Relaxed structures from a DFT study of anatase TiO2 with 2 Mg for Ti and 4 Ta for Ti in 12 formula units; lowest arrangement found, stress-free

They can include metastable forms, forms that only their symmetry keeps from distorting, and reference structures, such as a clean host or a free molecule. Many lattices were held, and may come from another functional. Learned potentials proposed many of the starting structures, and made any amorphous part.

A crystal, started in the anatase structure (MgTa2Ti3O12), loosely relaxed in PBEsol with the lattice free:
{"group": "Cc", "cell": {"a": 10.547, "b": 11.465, "c": 7.644, "beta": 111.35}, "sites": [["Mg", "4a", 0.1692, 0.1645, 0.0025], ["O", "4a", 0.1185, 0.1669, 0.232], ["O", "4a", 0.1202, 0.1637, 0.7214], ["O", "4a", 0.1256, 0.4976, 0.2294], ["O", "4a", 0.213, 0.3393, 0.0198], ["O", "4a", 0.2151, 0.3344, 0.5278], ["O", "4a", 0.2241, 0.0043, 0.5282], ["O", "4a", 0.3749, 0.4974, 0.6041], ["O", "4a", 0.3793, 0.1694, 0.6054], ["O", "4a", 0.3864, 0.165, 0.1101], ["O", "4a", 0.4524, 0.3364, 0.3944], ["O", "4a", 0.4598, 0.3357, 0.8961], ["O", "4a", 0.4657, 0.001, 0.8991], ["Ta", "4a", 0.1726, 0.1656, 0.5023], ["Ta", "4a", 0.4145, 0.332, 0.1281], ["Ti", "4a", 0.1659, 0.4985, 0.9993], ["Ti", "4a", 0.4219, 0.3348, 0.6219], ["Ti", "4a", 0.4232, 0.0027, 0.1271]]}

A crystal, started in the anatase structure (2 Mg, 24 O, 4 Ta and 6 Ti atoms), loosely relaxed in PBEsol with the lattice free:
36
Lattice="7.6478 -0.001 0.0028 1.913 5.7399 4.9183 1.9144 -5.7291 4.9045" pbc="T T T"
O 7.662 0.072 1.945
O 3.833 -0.019 2.087
Ti 3.82 -1.938 2.393
Mg 7.669 -1.927 2.399
Ta 3.835 1.85 2.445
Ti 7.654 1.894 2.432
O 1.994 -1.974 2.871
O 5.682 -1.93 2.872
O 1.907 1.908 2.853
O 5.758 1.938 2.88
O 7.655 1.894 4.427
O 3.826 -1.937 4.486
O 7.67 -1.899 4.508
O 3.832 1.907 4.464
Ti 1.92 -1.927 4.746
Ta 5.769 -1.893 4.823
Ti 5.769 1.975 4.939
Ti 9.536 1.951 4.901
O 9.583 -0.036 5.229
O 9.565 3.815 5.195
O 9.545 -3.795 5.284
O 5.727 0.005 5.317
O 5.763 -3.783 5.354
O 5.741 3.748 5.365
O 9.54 1.856 6.798
O 9.604 -1.952 6.87
O 5.718 -1.898 6.931
O 5.78 1.879 6.902
Ti 5.789 0.018 7.333
Ta 9.537 -0.035 7.255
O 7.648 -0.051 7.635
O 3.838 0.02 7.685
O 5.703 0.044 9.269
O 9.609 0.017 9.265
Ta 3.845 0.005 9.784
Mg 7.651 -0.021 9.776

A crystal, started in the anatase structure (MgTa2Ti3O12), loosely relaxed in PBEsol with the lattice free:
{"group": "P-1", "cell": {"a": 7.641, "b": 7.788, "c": 7.802, "alpha": 95.3, "beta": 104.19, "gamma": 104.19}, "sites": [["Mg", "2i", 0.3158, 0.2127, 0.0418], ["O", "2i", 0.0812, 0.2591, 0.0887], ["O", "2i", 0.0819, 0.5806, 0.7464], ["O", "2i", 0.0827, 0.9186, 0.418], ["O", "2i", 0.205, 0.3316, 0.4994], ["O", "2i", 0.2065, 0.6688, 0.1705], ["O", "2i", 0.2084, 0.9954, 0.8258], ["O", "2i", 0.285, 0.3301, 0.8186], ["O", "2i", 0.2893, 0.6678, 0.4997], ["O", "2i", 0.2935, 0.9913, 0.1702], ["O", "2i", 0.4054, 0.734, 0.9132], ["O", "2i", 0.4135, 0.0832, 0.5765], ["O", "2i", 0.4239, 0.4266, 0.2606], ["Ta", "2i", 0.1918, 0.7993, 0.9589], ["Ta", "2i", 0.1956, 0.4619, 0.2981], ["Ti", "2i", 0.1863, 0.1259, 0.6295], ["Ti", "2i", 0.3117, 0.8852, 0.3815], ["Ti", "2i", 0.3145, 0.5347, 0.7156]]}

A crystal, started in the anatase structure (2 Mg, 24 O, 4 Ta and 6 Ti atoms), loosely relaxed in PBEsol with the lattice free:
36
Lattice="7.6384 -0.0004 0.0085 1.9146 5.7368 4.9264 1.9151 -5.7299 4.9179" pbc="T T T"
Mg 3.825 0.014 0.015
O 7.661 0.062 2.001
O 3.844 0.01 2.153
Ti 3.808 1.919 2.391
Ti 7.698 1.9 2.43
Mg 7.645 -1.927 2.511
Ta 3.857 -1.869 2.555
O 1.926 1.922 2.88
O 5.746 1.941 2.899
O 1.956 -1.967 2.982
O 5.724 -1.957 3.019
O 3.824 1.923 4.493
O 7.663 1.886 4.455
O 3.842 -1.89 4.572
O 7.642 -1.898 4.669
Ti 9.456 -1.908 4.894
Ti 1.932 1.947 4.897
Ta 5.735 1.91 4.912
Ta 1.937 5.712 4.942
Ti 5.756 -1.946 4.974
O 9.569 -0.005 5.298
O 9.534 3.807 5.251
O 5.725 -3.759 5.444
O 9.573 -3.797 5.361
O 5.731 0.011 5.393
O 5.771 3.775 5.428
O 9.568 1.879 6.846
O 9.593 -1.919 6.939
O 5.734 -1.888 7.018
O 5.762 1.895 6.971
Ta 9.544 0.017 7.331
Ti 5.799 -0.047 7.411
O 7.655 -0.011 7.714
O 3.848 0.024 7.761
O 5.709 0.018 9.347
O 9.609 0.057 9.343

A crystal, started in the anatase structure (2 Mg, 24 O, 4 Ta and 6 Ti atoms), loosely relaxed in PBEsol with the lattice free:
36
Lattice="7.6316 -0.0011 0.0049 1.9101 5.7468 4.9169 1.9118 -5.7406 4.9088" pbc="T T T"
Ta 3.823 -0.009 0.036
O 3.814 -0.075 1.986
O 7.657 -0.021 2.03
Ti 3.807 -1.935 2.468
Ti 7.728 -1.902 2.504
Mg 3.835 1.923 2.501
Ta 7.615 1.924 2.456
O 1.92 -1.938 2.742
O 5.728 -1.906 2.843
O 1.872 1.892 2.976
O 5.774 1.883 2.98
O 3.851 -1.914 4.401
O 7.607 -1.856 4.423
O 7.63 1.891 4.558
O 3.834 1.955 4.617
Ti 9.539 -5.717 4.908
Mg 1.92 -1.906 4.881
Ta 5.723 -1.901 4.884
Ta 1.944 1.931 4.982
Ti 5.691 1.925 4.953
O 5.739 -3.822 5.284
O 5.7 0.029 5.337
O 5.759 3.807 5.297
O 9.531 -3.898 5.38
O 9.572 0.044 5.446
O 9.517 3.862 5.37
O 5.722 -1.822 6.9
O 5.755 1.906 6.92
O 9.563 -1.903 7.048
O 9.529 1.937 7.009
Ti 9.567 -0.039 7.35
Ti 5.719 -0.007 7.352
O 3.824 0.033 7.833
O 7.644 0.003 7.802
O 5.727 -0.011 9.381
O 9.558 0.001 9.407

A crystal, started in the anatase structure (MgTa2Ti3O12), relaxed in PBEsol with the lattice free:
{"group": "P-1", "cell": {"a": 7.64, "b": 7.786, "c": 7.794, "alpha": 94.73, "beta": 104.21, "gamma": 104.25}, "sites": [["Mg", "2i", 0.1884, 0.7905, 0.9599], ["O", "2i", 0.0799, 0.5757, 0.74], ["O", "2i", 0.0858, 0.9191, 0.4242], ["O", "2i", 0.0933, 0.2631, 0.0899], ["O", "2i", 0.2113, 0.0111, 0.8324], ["O", "2i", 0.2136, 0.3361, 0.5064], ["O", "2i", 0.2143, 0.6766, 0.1839], ["O", "2i", 0.2885, 0.3337, 0.8286], ["O", "2i", 0.2958, 0.0087, 0.1769], ["O", "2i", 0.2959, 0.6685, 0.5068], ["O", "2i", 0.4159, 0.0825, 0.5802], ["O", "2i", 0.4177, 0.7361, 0.9122], ["O", "2i", 0.419, 0.4217, 0.2517], ["Ta", "2i", 0.1869, 0.4655, 0.2967], ["Ta", "2i", 0.3128, 0.2058, 0.0403], ["Ti", "2i", 0.1869, 0.12, 0.6229], ["Ti", "2i", 0.3081, 0.5431, 0.7125], ["Ti", "2i", 0.3148, 0.8818, 0.3754]]}

A crystal, started in the anatase structure (MgTa2Ti3O12), relaxed in r2SCAN+rVV10 with the lattice free:
{"group": "P-1", "cell": {"a": 7.643, "b": 7.77, "c": 7.779, "alpha": 95.03, "beta": 104.24, "gamma": 104.28}, "sites": [["Mg", "2i", 0.1884, 0.7902, 0.9599], ["O", "2i", 0.0802, 0.576, 0.7405], ["O", "2i", 0.0855, 0.9183, 0.423], ["O", "2i", 0.0923, 0.261, 0.0885], ["O", "2i", 0.2107, 0.0091, 0.8313], ["O", "2i", 0.2128, 0.3355, 0.5052], ["O", "2i", 0.2135, 0.6748, 0.182], ["O", "2i", 0.289, 0.3341, 0.8292], ["O", "2i", 0.2957, 0.008, 0.1762], ["O", "2i", 0.2957, 0.6688, 0.5068], ["O", "2i", 0.4163, 0.0833, 0.5806], ["O", "2i", 0.4181, 0.7379, 0.9134], ["O", "2i", 0.419, 0.4215, 0.252], ["Ta", "2i", 0.1859, 0.4645, 0.2957], ["Ta", "2i", 0.3125, 0.2044, 0.0396], ["Ti", "2i", 0.1869, 0.12, 0.6227], ["Ti", "2i", 0.3085, 0.5435, 0.7129], ["Ti", "2i", 0.3148, 0.8811, 0.3744]]}

A crystal, started in the anatase structure (MgTa2Ti3O12), relaxed in LDA with the lattice free:
{"group": "P-1", "cell": {"a": 7.581, "b": 7.723, "c": 7.735, "alpha": 94.78, "beta": 104.22, "gamma": 104.27}, "sites": [["Mg", "2i", 0.1886, 0.7903, 0.9601], ["O", "2i", 0.0808, 0.5766, 0.7404], ["O", "2i", 0.0854, 0.9181, 0.4237], ["O", "2i", 0.0922, 0.262, 0.0886], ["O", "2i", 0.211, 0.009, 0.8312], ["O", "2i", 0.2138, 0.3359, 0.5063], ["O", "2i", 0.2142, 0.6762, 0.1829], ["O", "2i", 0.2881, 0.3332, 0.8277], ["O", "2i", 0.2957, 0.0075, 0.1767], ["O", "2i", 0.296, 0.669, 0.5068], ["O", "2i", 0.4159, 0.0833, 0.5797], ["O", "2i", 0.4173, 0.7363, 0.9134], ["O", "2i", 0.4192, 0.4208, 0.2515], ["Ta", "2i", 0.1863, 0.4647, 0.2959], ["Ta", "2i", 0.3125, 0.2042, 0.0394], ["Ti", "2i", 0.1867, 0.12, 0.6225], ["Ti", "2i", 0.3087, 0.5431, 0.7125], ["Ti", "2i", 0.3148, 0.8811, 0.376]]}
